Relaxed crystal structures

YRu2GeC (Cmcm), relaxed in PBEsol:
{"group": "Cmcm", "cell": {"a": 3.837, "b": 11.026, "c": 7.212}, "sites": [["Y", "4c", 0, 0.546, 0.25], ["Ru", "8f", 0, 0.8376, 0.0577], ["Ge", "4c", 0, 0.2664, 0.25], ["C", "4a", 0, 0, 0]]}

ZrTi2GeN (Cmcm), relaxed in PBEsol:
{"group": "Cmcm", "cell": {"a": 3.246, "b": 10.376, "c": 8.449}, "sites": [["Zr", "4c", 0, 0.0526, 0.25], ["Ti", "8f", 0, 0.3725, 0.0423], ["Ge", "4c", 0, 0.761, 0.25], ["N", "4a", 0, 0, 0]]}

Sc2MoGeC (Cmcm), relaxed in r2SCAN:
{"group": "Cmcm", "cell": {"a": 3.422, "b": 11.277, "c": 8.173}, "sites": [["Mo", "4c", 0, 0.0523, 0.25], ["Sc", "8f", 0, 0.373, 0.0573], ["Ge", "4c", 0, 0.7248, 0.25], ["C", "4a", 0, 0, 0]]}

Ti2NbGeC (Cmcm), relaxed in PBEsol:
{"group": "Cmcm", "cell": {"a": 3.258, "b": 10.228, "c": 8.288}, "sites": [["Nb", "4c", 0, 0.052, 0.25], ["Ti", "8f", 0, 0.3703, 0.0479], ["Ge", "4c", 0, 0.7534, 0.25], ["C", "4a", 0, 0, 0]]}

ScNb2GeC (Cmcm), relaxed in PBEsol:
{"group": "Cmcm", "cell": {"a": 3.273, "b": 10.681, "c": 8.605}, "sites": [["Sc", "4c", 0, 0.0526, 0.25], ["Nb", "8f", 0, 0.3699, 0.0477], ["Ge", "4c", 0, 0.7539, 0.25], ["C", "4a", 0, 0, 0]]}

HfTi2GeN (Cmcm), relaxed in r2SCAN:
{"group": "Cmcm", "cell": {"a": 3.275, "b": 10.431, "c": 8.377}, "sites": [["Hf", "4c", 0, 0.0525, 0.25], ["Ti", "8f", 0, 0.3717, 0.0455], ["Ge", "4c", 0, 0.7576, 0.25], ["N", "4a", 0, 0, 0]]}

Ti2MoGeC (Cmcm), relaxed in PBEsol:
{"group": "Cmcm", "cell": {"a": 3.179, "b": 10.388, "c": 8.051}, "sites": [["Mo", "4c", 0, 0.0489, 0.25], ["Ti", "8f", 0, 0.37, 0.0498], ["Ge", "4c", 0, 0.743, 0.25], ["C", "4a", 0, 0, 0]]}

Sc2ZrGeN (Cmcm), relaxed in r2SCAN:
{"group": "Cmcm", "cell": {"a": 3.452, "b": 11.222, "c": 8.661}, "sites": [["Zr", "4c", 0, 0.051, 0.25], ["Sc", "8f", 0, 0.3742, 0.0495], ["Ge", "4c", 0, 0.7465, 0.25], ["N", "4a", 0, 0, 0]]}
